Relaxed structures from a DFT study of Si in place of Ga at the 180° domain wall on (10-10) in wurtzite GaN

They can include metastable forms and reference structures, such as a clean host or a free molecule. Learned potentials proposed many of the starting structures, and made any amorphous part.

The defect with the wall at one place (Ga107N108Si, charge +1), relaxed in r2SCAN+rVV10:
216
Lattice="10.3488 0 0 0 9.5308 0 0.0003 1.5883 24.8542" pbc="T T T"
N 2.858 2.295 0.973
Ga 4.837 2.295 0.98
N 8.033 2.295 0.975
Ga 10.012 2.296 0.984
N 2.858 5.471 0.973
Ga 4.838 5.471 0.98
N 8.033 5.471 0.975
Ga 10.012 5.471 0.983
N 2.858 8.649 0.973
Ga 4.837 8.649 0.98
N 8.033 8.649 0.974
Ga 10.012 8.649 0.981
N 0.291 0.706 1.873
Ga 2.232 0.707 1.851
N 5.465 0.706 1.869
Ga 7.407 0.706 1.852
N 0.291 3.883 1.878
Ga 2.232 3.883 1.854
N 5.465 3.883 1.871
Ga 7.407 3.883 1.854
N 0.291 7.06 1.873
Ga 2.232 7.06 1.851
N 5.465 7.06 1.869
Ga 7.407 7.06 1.852
N 2.869 0.706 3.7
Ga 4.816 0.707 3.703
N 8.044 0.706 3.702
Ga 9.99 0.706 3.707
N 2.869 3.883 3.704
Ga 4.816 3.883 3.705
N 8.045 3.883 3.704
Ga 9.991 3.883 3.713
N 2.869 7.06 3.7
Ga 4.816 7.06 3.702
N 8.044 7.06 3.701
Ga 9.99 7.061 3.707
N 0.284 2.291 4.631
Ga 2.235 2.293 4.612
N 5.458 2.294 4.62
Ga 7.409 2.294 4.612
N 0.284 5.476 4.631
Ga 2.235 5.473 4.612
N 5.458 5.473 4.62
Ga 7.409 5.472 4.612
N 0.283 8.649 4.628
Ga 2.234 8.649 4.609
N 5.458 8.649 4.619
Ga 7.408 8.649 4.609
Ga 4.82 2.294 6.449
Ga 4.82 5.472 6.449
Ga 4.82 8.649 6.446
N 2.87 2.292 6.458
N 8.047 2.292 6.458
Ga 9.996 2.29 6.46
N 2.869 5.475 6.458
N 8.047 5.474 6.458
Ga 9.996 5.477 6.46
N 2.871 8.649 6.454
N 8.044 8.649 6.456
Ga 9.991 8.649 6.455
N 0.284 0.693 7.402
Ga 2.236 0.703 7.364
N 5.456 0.705 7.374
Ga 7.405 0.706 7.362
N 0.285 3.883 7.377
Ga 2.234 3.883 7.362
N 5.459 3.883 7.369
Ga 7.408 3.883 7.362
N 0.284 7.073 7.402
Ga 2.236 7.064 7.364
N 5.456 7.061 7.374
Ga 7.405 7.06 7.362
N 2.864 0.695 9.214
Ga 4.826 0.702 9.204
N 8.05 0.707 9.21
Ga 9.99 0.716 9.222
N 2.875 3.883 9.205
Ga 4.825 3.883 9.197
N 8.047 3.883 9.207
Ga 9.997 3.883 9.201
N 2.864 7.072 9.214
Ga 4.826 7.064 9.204
N 8.05 7.059 9.21
Ga 9.99 7.051 9.222
N 0.292 2.295 10.124
Ga 2.238 2.296 10.107
N 5.455 2.293 10.119
Ga 7.399 2.298 10.11
N 0.292 5.471 10.124
Ga 2.238 5.47 10.107
N 5.455 5.473 10.119
Ga 7.399 5.468 10.11
Ga 2.235 8.649 10.13
N 5.486 8.649 10.128
Ga 7.425 8.649 10.102
N 0.236 8.649 10.274
N 8.066 2.295 11.949
Ga 9.997 2.29 11.947
N 8.066 5.472 11.949
Ga 9.997 5.476 11.947
N 2.906 8.649 11.95
N 2.876 2.285 11.953
Ga 4.829 2.29 11.96
N 2.876 5.482 11.953
Ga 4.829 5.477 11.96
Ga 4.844 8.649 11.959
N 8.218 8.649 11.953
Si 10.001 8.649 11.959
N 0.281 3.883 12.833
Ga 2.266 3.883 12.837
N 5.447 3.883 12.836
Ga 7.428 3.883 12.838
Ga 2.267 7.074 12.826
N 5.486 7.068 12.828
Ga 7.46 7.056 12.843
N 0.23 7.19 12.767
N 0.23 10.107 12.768
Ga 2.267 10.223 12.826
N 5.486 10.229 12.828
Ga 7.46 10.241 12.843
N 2.291 7.059 14.75
N 2.291 10.238 14.75
Ga 0.343 3.883 14.783
N 2.318 3.883 14.77
Ga 5.507 3.883 14.784
N 7.487 3.883 14.773
Ga 0.325 7.08 14.776
Ga 5.522 7.063 14.781
N 7.501 7.065 14.773
Ga 0.325 10.218 14.776
Ga 5.522 10.235 14.781
N 7.501 10.232 14.773
N 10.057 2.285 15.638
N 10.057 5.481 15.638
Ga 2.934 8.649 15.647
Ga 2.94 2.292 15.651
N 4.88 2.288 15.656
Ga 8.114 2.297 15.659
Ga 2.94 5.474 15.651
N 4.88 5.478 15.656
Ga 8.114 5.47 15.658
N 4.875 8.649 15.654
Ga 8.112 8.649 15.672
N 10.051 8.649 15.667
Ga 0.358 2.29 17.499
N 2.303 2.292 17.485
Ga 5.53 2.293 17.506
N 7.478 2.294 17.492
Ga 0.358 5.476 17.499
N 2.303 5.475 17.485
Ga 5.53 5.473 17.506
N 7.478 5.473 17.492
Ga 0.359 8.649 17.515
N 2.304 8.649 17.483
Ga 5.526 8.649 17.508
N 7.472 8.649 17.499
Ga 2.938 3.883 18.407
N 4.889 3.883 18.406
Ga 8.113 3.883 18.413
N 10.064 3.883 18.395
Ga 2.94 7.06 18.412
N 4.888 7.06 18.41
Ga 8.111 7.059 18.418
N 10.063 7.059 18.408
Ga 2.94 10.237 18.412
N 4.888 10.237 18.41
Ga 8.111 10.238 18.418
N 10.063 10.238 18.408
Ga 0.352 3.883 20.247
N 2.302 3.883 20.239
N 7.477 3.883 20.244
N 2.302 7.061 20.242
N 7.476 7.06 20.248
N 2.302 10.236 20.243
N 7.476 10.237 20.248
Ga 5.526 3.883 20.253
Ga 0.352 7.059 20.255
Ga 5.526 7.06 20.256
Ga 0.352 10.238 20.255
Ga 5.526 10.237 20.256
Ga 2.944 2.295 21.157
N 4.89 2.295 21.164
Ga 8.119 2.296 21.161
N 10.065 2.297 21.162
Ga 2.944 5.471 21.157
N 4.89 5.471 21.163
Ga 8.119 5.471 21.161
N 10.065 5.47 21.162
Ga 2.944 8.649 21.16
N 4.89 8.649 21.165
Ga 8.119 8.649 21.162
N 10.065 8.648 21.164
Ga 0.354 2.296 23.012
N 2.295 2.295 22.993
Ga 5.528 2.295 23.012
N 7.47 2.295 22.996
Ga 0.354 5.471 23.012
N 2.295 5.471 22.993
Ga 5.528 5.471 23.012
N 7.47 5.471 22.996
Ga 0.354 8.648 23.013
N 2.295 8.648 22.995
Ga 5.528 8.648 23.013
N 7.47 8.648 22.997
Ga 2.923 3.883 23.883
N 4.902 3.883 23.892
Ga 8.098 3.883 23.886
N 10.077 3.883 23.894
Ga 2.923 7.06 23.883
N 4.902 7.06 23.891
Ga 8.098 7.06 23.885
N 10.078 7.059 23.893
Ga 2.923 10.237 23.883
N 4.902 10.237 23.891
Ga 8.097 10.237 23.884
N 10.077 10.238 23.892

The defect with the wall at one place (Ga107N108Si, charge +1), relaxed in r2SCAN+rVV10:
216
Lattice="10.3488 0 0 0 9.5308 0 0.0003 1.5883 24.8542" pbc="T T T"
N 2.858 2.295 0.974
Ga 4.838 2.295 0.981
N 8.034 2.295 0.974
Ga 10.013 2.296 0.983
N 2.858 5.471 0.973
Ga 4.838 5.471 0.981
N 8.034 5.471 0.974
Ga 10.013 5.471 0.983
N 2.858 8.649 0.973
Ga 4.838 8.649 0.98
N 8.034 8.649 0.973
Ga 10.013 8.649 0.981
N 0.291 0.706 1.873
Ga 2.232 0.707 1.851
N 5.466 0.706 1.87
Ga 7.407 0.706 1.851
N 0.291 3.883 1.877
Ga 2.232 3.883 1.853
N 5.466 3.883 1.872
Ga 7.407 3.883 1.853
N 0.291 7.06 1.872
Ga 2.232 7.06 1.851
N 5.466 7.06 1.87
Ga 7.407 7.06 1.851
N 2.869 0.706 3.7
Ga 4.815 0.706 3.703
N 8.043 0.706 3.701
Ga 9.989 0.706 3.706
N 2.868 3.883 3.703
Ga 4.815 3.883 3.705
N 8.044 3.883 3.703
Ga 9.99 3.883 3.712
N 2.869 7.06 3.7
Ga 4.815 7.06 3.703
N 8.043 7.06 3.7
Ga 9.989 7.061 3.706
N 0.282 2.291 4.63
Ga 2.233 2.293 4.612
N 5.457 2.294 4.62
Ga 7.408 2.294 4.611
N 0.282 5.476 4.63
Ga 2.233 5.473 4.612
N 5.457 5.473 4.62
Ga 7.408 5.472 4.61
N 0.282 8.649 4.627
Ga 2.233 8.649 4.609
N 5.457 8.649 4.619
Ga 7.407 8.649 4.609
Ga 4.817 2.294 6.448
Ga 4.817 5.472 6.448
Ga 4.817 8.649 6.446
N 2.867 2.292 6.458
N 8.044 2.292 6.457
Ga 9.992 2.29 6.458
N 2.867 5.474 6.458
N 8.044 5.474 6.457
Ga 9.993 5.477 6.458
N 2.868 8.649 6.453
N 8.041 8.649 6.455
Ga 9.988 8.649 6.453
N 0.281 0.693 7.401
Ga 2.233 0.703 7.365
N 5.453 0.705 7.375
Ga 7.402 0.706 7.361
N 0.281 3.883 7.375
Ga 2.231 3.883 7.362
N 5.455 3.883 7.37
Ga 7.404 3.883 7.36
N 0.281 7.073 7.401
Ga 2.233 7.064 7.365
N 5.453 7.062 7.375
Ga 7.401 7.061 7.361
N 2.859 0.695 9.213
Ga 4.82 0.702 9.202
N 8.045 0.707 9.208
Ga 9.984 0.716 9.218
N 2.869 3.883 9.205
Ga 4.817 3.883 9.196
N 8.041 3.883 9.205
Ga 9.99 3.883 9.196
N 2.859 7.071 9.213
Ga 4.82 7.065 9.202
N 8.044 7.059 9.208
Ga 9.984 7.051 9.218
N 0.286 2.296 10.122
Ga 2.235 2.296 10.113
N 5.449 2.293 10.121
Ga 7.395 2.299 10.113
N 0.285 5.471 10.122
Ga 2.235 5.47 10.113
N 5.449 5.473 10.121
Ga 7.395 5.468 10.113
Ga 2.234 8.649 10.134
N 5.483 8.649 10.13
Ga 7.426 8.649 10.107
N 0.231 8.649 10.274
Ga 9.987 2.293 11.937
Ga 9.987 5.474 11.937
N 2.858 2.285 11.957
Ga 4.821 2.29 11.955
N 8.047 2.295 11.95
N 2.858 5.482 11.957
Ga 4.821 5.476 11.955
N 8.047 5.471 11.95
N 2.889 8.649 11.951
Ga 4.834 8.649 11.953
N 8.208 8.649 11.953
Si 9.996 8.649 11.952
N 0.232 7.19 12.787
N 0.232 10.107 12.787
N 0.281 3.883 12.859
Ga 2.232 3.883 12.864
N 5.451 3.883 12.864
Ga 7.396 3.883 12.865
Ga 2.231 7.077 12.852
N 5.485 7.069 12.861
Ga 7.426 7.054 12.866
Ga 2.231 10.221 12.852
N 5.485 10.228 12.861
Ga 7.426 10.243 12.866
N 2.882 3.883 14.692
Ga 4.822 3.883 14.715
N 8.052 3.883 14.694
Ga 9.99 3.883 14.708
N 2.873 7.063 14.678
Ga 4.824 7.062 14.709
N 8.056 7.064 14.694
Ga 9.987 7.079 14.714
N 2.873 10.234 14.678
Ga 4.824 10.235 14.709
N 8.056 10.233 14.694
Ga 9.987 10.218 14.714
N 0.279 2.282 15.553
Ga 2.261 2.294 15.579
N 5.445 2.291 15.586
Ga 7.424 2.296 15.588
N 0.279 5.484 15.553
Ga 2.261 5.472 15.579
N 5.445 5.475 15.586
Ga 7.424 5.471 15.588
N 0.282 8.649 15.584
Ga 2.262 8.649 15.589
N 5.44 8.649 15.59
Ga 7.417 8.649 15.592
Ga 0.339 2.29 17.523
N 2.316 2.293 17.512
Ga 5.513 2.294 17.539
N 7.492 2.294 17.52
Ga 0.339 5.477 17.523
N 2.316 5.473 17.512
Ga 5.513 5.472 17.538
N 7.492 5.473 17.52
Ga 0.343 8.649 17.541
N 2.321 8.649 17.52
Ga 5.509 8.649 17.543
N 7.49 8.649 17.523
Ga 2.943 3.883 18.401
N 4.883 3.883 18.414
Ga 8.12 3.883 18.405
N 10.062 3.883 18.397
Ga 2.945 7.058 18.407
N 4.884 7.059 18.419
Ga 8.118 7.06 18.409
N 10.06 7.059 18.41
Ga 2.945 10.239 18.407
N 4.884 10.238 18.419
Ga 8.118 10.237 18.409
N 10.06 10.238 18.411
N 2.306 3.883 20.24
N 7.482 3.883 20.243
N 2.306 7.06 20.244
N 7.481 7.06 20.246
N 2.306 10.237 20.244
N 7.481 10.237 20.247
Ga 0.36 3.883 20.253
Ga 5.534 3.883 20.261
Ga 0.36 7.059 20.261
Ga 5.534 7.06 20.265
Ga 0.36 10.238 20.261
Ga 5.534 10.237 20.265
Ga 2.947 2.296 21.157
N 4.894 2.296 21.166
Ga 8.121 2.296 21.159
N 10.068 2.297 21.161
Ga 2.947 5.471 21.157
N 4.894 5.471 21.166
Ga 8.121 5.471 21.159
N 10.068 5.469 21.161
Ga 2.947 8.649 21.158
N 4.894 8.648 21.167
Ga 8.121 8.648 21.16
N 10.069 8.648 21.163
Ga 0.357 2.296 23.013
N 2.297 2.295 22.994
Ga 5.532 2.295 23.015
N 7.472 2.295 22.995
Ga 0.357 5.471 23.012
N 2.297 5.471 22.994
Ga 5.532 5.471 23.015
N 7.472 5.471 22.995
Ga 0.357 8.648 23.014
N 2.298 8.648 22.995
Ga 5.531 8.648 23.015
N 7.472 8.648 22.996
Ga 2.925 3.883 23.884
N 4.904 3.883 23.893
Ga 8.1 3.883 23.884
N 10.079 3.883 23.894
Ga 2.924 7.06 23.883
N 4.904 7.06 23.893
Ga 8.1 7.06 23.884
N 10.08 7.059 23.893
Ga 2.925 10.237 23.882
N 4.904 10.237 23.892
Ga 8.099 10.237 23.883
N 10.079 10.238 23.891
